Relaxed surfaces of WO3 (P6)

Miller indices refer to the conventional cell with roughly a = 10.2 Å, c = 7.5 Å. A slab's termination, or an adsorbate's site, needn't be the most stable one. Unless it was free, the lattice is the bulk crystal's, which may come from another functional.

A (10-10) slab (72 O and 24 W atoms), relaxed in r2SCAN with the first 48 atoms held:
96
Lattice="7.5463 0 0 0 10.2113 0 0 0 32.3106" pbc="T T F"
O 3.708 10.192 12.255
W 1.72 0.246 12.436
O 5.736 3.794 12.441
O 1.703 6.416 12.444
W 5.495 9.964 12.415
O 1.703 3.789 12.454
O 5.736 6.425 12.455
O 7.481 0.019 12.613
O 5.489 1.364 13.677
O 1.957 1.467 13.734
O 5.489 8.747 13.735
O 1.957 8.848 13.674
W 5.495 3.115 14.071
W 1.72 7.113 14.083
O 3.708 3.368 14.189
O 3.708 6.824 14.222
O 7.481 3.077 14.401
O 7.481 7.153 14.367
W 1.72 3.344 14.508
W 5.495 6.849 14.5
O 1.703 5.112 14.724
O 5.736 5.098 14.727
O 5.489 2.829 16.097
O 1.957 7.381 16.095
O 1.957 2.831 16.215
O 5.489 7.383 16.213
O 1.703 5.1 17.587
O 5.736 5.114 17.584
W 5.495 3.363 17.811
W 1.72 6.867 17.802
O 7.481 3.058 17.943
O 7.481 7.134 17.91
O 3.708 3.387 18.089
O 3.708 6.843 18.122
W 1.72 3.098 18.228
W 5.495 7.096 18.24
O 1.957 1.363 18.637
O 5.489 1.464 18.576
O 1.957 8.744 18.577
O 5.489 8.847 18.634
O 7.481 10.192 19.698
W 5.495 0.248 19.895
O 1.703 3.795 19.866
O 5.736 3.786 19.856
O 1.703 6.422 19.856
O 5.736 6.417 19.87
W 1.72 9.966 19.875
O 3.708 0.019 20.055
O 5.468 2.281 7.457
O 2.014 7.923 7.451
O 1.711 0.063 8.794
O 5.801 10.149 8.799
O 0.055 2.112 8.971
O 7.469 8.096 8.987
W 5.672 2.019 9.125
W 1.932 8.202 9.126
O 3.672 1.781 9.213
O 3.852 8.436 9.205
W 1.856 1.762 9.326
W 5.722 8.449 9.335
O 1.978 3.754 9.671
O 5.488 6.466 9.676
O 5.523 3.679 9.843
O 1.968 6.537 9.848
O 7.481 5.098 10.862
O 5.734 1.026 11.003
W 1.711 4.918 11.042
O 1.749 9.191 11.003
O 1.677 1.577 11.088
W 5.486 5.296 11.065
O 5.87 8.641 11.1
O 3.708 5.116 11.235
O 3.708 5.096 21.076
O 5.87 1.571 21.21
W 5.486 4.915 21.246
O 1.677 8.634 21.222
O 1.749 1.02 21.308
W 1.711 5.293 21.269
O 5.734 9.185 21.308
O 7.481 5.113 21.449
O 1.968 3.674 22.462
O 5.523 6.532 22.468
O 5.488 3.745 22.635
O 1.978 6.457 22.64
W 5.722 1.762 22.975
W 1.856 8.45 22.984
O 3.852 1.776 23.105
O 3.672 8.431 23.097
W 1.932 2.009 23.184
W 5.672 8.193 23.185
O 7.469 2.115 23.323
O 0.055 8.099 23.339
O 5.801 0.062 23.512
O 1.711 10.148 23.517
O 2.014 2.289 24.859
O 5.468 7.93 24.853

A (11-20) slab (108 O and 36 W atoms), relaxed in r2SCAN with the first 84 atoms held:
144
Lattice="7.5463 0 0 0 17.6866 0 0 0 32.2337" pbc="T T F"
O 1.703 5.142 12.327
O 5.736 5.129 12.323
O 5.736 12.544 12.331
O 1.703 12.554 12.321
O 5.489 2.479 12.375
O 1.957 15.205 12.374
O 1.957 2.421 12.479
O 5.489 15.266 12.476
O 3.708 6.877 12.749
O 3.708 10.777 12.73
W 1.72 7.196 12.773
W 5.495 10.499 12.754
W 5.495 6.759 13.002
O 7.481 7.089 13.039
W 1.72 10.916 13.019
O 7.481 10.631 13.059
O 5.489 8.785 13.288
O 1.957 8.903 13.286
O 5.489 0.058 13.84
O 1.957 17.626 13.842
O 7.481 1.754 14.089
W 5.495 2.084 14.126
W 1.72 15.614 14.109
O 7.481 15.899 14.069
W 1.72 1.647 14.355
O 3.708 1.967 14.379
O 3.708 15.753 14.398
W 5.495 16.031 14.374
O 1.957 6.422 14.649
O 5.489 11.264 14.652
O 1.703 3.701 14.801
O 5.736 3.714 14.805
O 5.489 6.365 14.753
O 1.957 11.325 14.754
O 1.703 13.975 14.807
O 5.736 13.986 14.797
W 1.72 5.124 15.871
W 5.495 12.583 15.869
O 1.703 1.431 16.123
O 5.736 1.429 16.109
O 3.708 4.943 16.136
O 7.481 5.301 16.098
O 7.481 12.386 16.136
O 3.708 12.743 16.098
O 1.703 16.255 16.111
O 5.736 16.258 16.125
W 5.495 5.103 16.364
W 1.72 12.563 16.363
O 1.703 3.711 17.427
O 5.736 3.7 17.437
O 1.703 13.986 17.433
O 5.736 13.972 17.429
O 1.957 6.362 17.48
O 5.489 11.322 17.481
O 5.489 6.423 17.581
O 1.957 11.265 17.584
O 3.708 1.934 17.835
W 5.495 1.656 17.86
O 3.708 15.72 17.854
W 1.72 16.04 17.879
W 1.72 2.072 18.124
W 5.495 15.602 18.107
O 7.481 15.932 18.145
O 7.481 1.788 18.164
O 1.957 0.06 18.392
O 5.489 17.629 18.394
O 1.957 8.783 18.947
O 5.489 8.901 18.945
W 1.72 6.771 19.215
O 7.481 7.055 19.175
O 7.481 10.598 19.194
W 5.495 10.928 19.232
O 3.708 6.91 19.504
W 5.495 7.188 19.48
W 1.72 10.49 19.461
O 3.708 10.81 19.485
O 5.489 2.421 19.758
O 1.957 15.265 19.755
O 1.957 2.481 19.859
O 1.703 5.132 19.912
O 5.736 5.143 19.903
O 1.703 12.544 19.906
O 5.736 12.558 19.911
O 5.489 15.208 19.858
O 5.474 6.428 7.401
O 2.003 11.256 7.397
O 1.98 8.819 8.623
O 5.504 8.866 8.627
O 0.046 7.092 8.813
O 7.45 10.589 8.824
W 5.64 7.085 8.963
W 1.901 10.603 8.965
O 3.647 6.895 9.16
O 3.848 10.787 9.162
W 1.827 6.932 9.313
W 5.697 10.748 9.322
O 1.985 2.547 9.714
O 5.794 5.124 9.675
O 1.682 12.557 9.676
O 5.465 15.132 9.714
O 1.671 5.223 9.764
O 5.808 12.461 9.768
O 3.811 3.822 10.936
O 3.652 13.856 10.944
O 0.07 14.272 10.942
O 7.393 3.413 10.95
W 5.612 3.936 10.975
O 1.672 7.625 10.969
O 5.848 10.058 10.981
W 1.853 13.747 10.977
W 1.783 3.555 11.089
O 5.712 7.252 11.065
O 1.759 10.431 11.074
W 5.68 14.131 11.092
W 5.68 3.556 21.142
W 1.783 14.132 21.144
O 1.759 7.256 21.159
O 5.712 10.434 21.169
O 0.07 3.415 21.291
O 3.652 3.83 21.289
W 1.853 3.939 21.256
O 5.848 7.628 21.253
O 1.672 10.062 21.264
W 5.612 13.751 21.259
O 3.811 13.865 21.298
O 7.393 14.273 21.283
O 5.465 2.554 22.519
O 5.808 5.226 22.466
O 1.671 12.464 22.47
O 1.985 15.139 22.519
O 1.682 5.13 22.558
O 5.794 12.563 22.558
W 5.697 6.939 22.912
W 1.827 10.754 22.921
O 3.848 6.899 23.072
O 3.647 10.792 23.074
W 1.901 7.083 23.268
W 5.64 10.602 23.271
O 7.45 7.097 23.409
O 0.046 10.595 23.42
O 5.504 8.82 23.606
O 1.98 8.867 23.611
O 2.003 6.431 24.836
O 5.474 11.258 24.833

A (21-30) slab (144 O and 48 W atoms), relaxed in r2SCAN with the first 78 atoms held:
192
Lattice="7.5463 0 0 0 27.0167 0 0 0 28.0218" pbc="T T F"
O 7.481 19.672 11.507
W 5.495 20.003 11.482
O 1.957 17.844 11.608
O 5.489 17.959 11.584
O 3.708 10.907 11.81
W 1.72 19.617 11.789
O 3.708 19.935 11.753
O 1.703 21.718 11.839
O 5.736 21.732 11.841
W 5.495 10.639 11.887
W 1.72 11.098 12.068
O 7.481 10.827 12.161
O 7.481 16.19 12.158
W 1.72 15.918 12.251
W 5.495 16.378 12.432
O 1.703 5.299 12.48
O 5.736 5.284 12.478
W 1.72 7.4 12.529
O 3.708 16.109 12.508
O 3.708 7.081 12.566
W 1.72 23.318 12.621
O 5.489 9.057 12.735
O 1.957 9.173 12.711
W 5.495 7.013 12.837
O 7.481 7.344 12.811
O 7.481 23.535 12.81
O 3.708 23.19 12.915
O 5.489 2.692 13.03
O 1.957 2.655 13.143
W 5.495 23.391 13.109
O 1.703 14.441 13.245
O 5.736 14.45 13.234
O 5.489 11.749 13.606
O 1.703 19.739 13.566
O 5.736 19.734 13.553
O 1.957 11.828 13.694
O 1.957 24.838 13.967
O 1.703 16.926 14.095
O 5.736 16.931 14.108
O 5.489 24.916 14.055
O 1.703 22.225 14.416
O 5.736 22.216 14.427
O 1.957 6.994 14.518
O 5.489 6.957 14.631
W 5.495 13.275 14.552
O 3.708 13.475 14.746
O 7.481 2.304 14.85
W 5.495 2.636 14.824
O 5.489 0.591 14.926
O 7.481 13.131 14.851
O 1.957 0.476 14.95
W 1.72 13.348 15.04
W 1.72 2.249 15.132
O 3.708 2.568 15.095
O 1.703 4.35 15.181
O 5.736 4.364 15.183
W 5.495 20.288 15.229
O 3.708 20.556 15.153
W 1.72 20.747 15.41
O 7.481 20.475 15.503
O 7.481 25.839 15.5
W 1.72 25.567 15.593
O 1.703 14.947 15.822
O 5.736 14.933 15.821
W 5.495 26.026 15.774
O 3.708 16.73 15.908
W 1.72 17.049 15.872
O 3.708 25.758 15.851
W 1.72 5.95 15.963
O 5.489 18.706 16.078
O 1.957 18.822 16.053
O 7.481 6.167 16.152
W 5.495 16.662 16.179
O 7.481 16.993 16.154
O 3.708 5.823 16.257
O 5.489 12.341 16.373
W 5.495 6.023 16.452
O 1.957 12.304 16.485
O 5.509 1.756 7.482
O 5.405 5.505 7.507
O 1.837 1.894 7.555
O 1.735 23.243 7.633
O 5.74 23.167 7.605
O 3.723 21.086 7.709
O 7.492 10.071 7.895
O 2.09 14.688 7.85
O 5.667 8.206 8.033
O 3.727 10.122 7.989
O 1.919 8.259 8.125
O 5.512 14.59 8.063
O 7.509 21.188 8.077
O 1.852 11.945 8.349
W 5.509 21.5 8.282
W 1.698 10.081 8.446
W 5.506 10.124 8.397
W 1.87 21.296 8.433
O 5.713 11.878 8.464
O 0.115 6.45 8.562
O 1.593 26.026 8.672
W 5.78 6.522 8.838
O 5.836 26.007 8.752
W 5.507 0.921 8.943
W 1.772 1.025 8.997
O 3.698 6.538 9.02
O 3.753 24.498 9.031
O 3.678 0.491 9.09
W 1.915 6.488 9.133
W 1.967 24.326 9.109
O 7.466 0.882 9.229
W 1.986 13.705 9.226
W 5.745 24.33 9.431
O 0.05 13.716 9.478
O 7.511 23.979 9.46
O 3.747 13.435 9.641
W 5.729 13.828 9.569
O 1.883 19.931 9.572
O 5.538 20.079 9.605
O 2.32 22.341 9.738
O 5.079 22.43 9.728
O 5.82 4.758 9.933
O 1.764 4.879 9.875
O 5.574 9.771 10.132
O 1.637 9.989 10.174
O 5.414 2.082 10.335
O 2.014 2.191 10.347
O 1.953 15.188 10.614
O 5.751 7.134 10.736
O 1.673 7.401 10.676
O 5.554 15.218 10.735
O 5.773 12.221 10.942
O 1.713 12.501 11.041
O 1.952 24.363 11.077
O 5.503 24.468 11.181
W 5.498 3.729 11.357
O 3.711 3.871 11.393
O 7.498 3.436 11.478
W 1.723 3.673 11.713
O 1.718 24.134 16.575
O 5.769 24.398 16.638
O 5.719 2.423 16.785
O 1.726 2.322 16.872
O 5.544 21.431 16.853
O 1.952 21.471 17.002
O 2.008 7.504 17.184
O 5.423 7.58 17.387
O 1.656 26.64 17.447
O 5.605 26.847 17.51
O 1.766 4.909 17.735
O 5.748 4.885 17.758
O 1.968 16.865 17.894
O 4.759 14.267 17.967
O 5.538 16.578 17.987
O 3.75 23.188 17.993
W 5.736 22.821 18.081
O 0.047 22.899 18.123
W 5.348 12.429 18.184
O 7.457 12.801 18.154
O 1.497 10.485 18.402
O 3.76 3.079 18.467
O 7.411 8.553 18.542
O 3.693 9.149 18.486
W 1.988 23.014 18.477
W 1.709 8.587 18.597
O 3.648 12.033 18.557
O 0.022 3.033 18.705
W 1.561 12.278 18.732
W 5.702 3.049 18.796
W 1.94 3.428 18.781
W 5.468 8.882 18.821
O 5.891 10.718 18.784
O 2.215 14.216 18.981
O 5.725 24.712 19.128
W 1.712 26.637 19.184
W 1.598 15.863 19.334
O 1.842 24.681 19.315
W 5.519 26.485 19.253
W 5.6 15.109 19.415
O 1.937 1.366 19.466
O 5.619 1.344 19.61
O 5.525 22.002 19.552
O 3.729 26.451 19.627
O 7.355 15.74 19.711
O 7.501 26.549 19.728
O 2.078 21.963 19.797
O 5.776 13.365 19.951
O 1.973 7.829 20.085
O 5.555 4.009 20.195
O 1.999 4.083 20.342
O 5.406 8.282 20.39
O 1.351 12.178 20.409
O 4.579 15.789 20.569
O 2.238 16.59 20.716
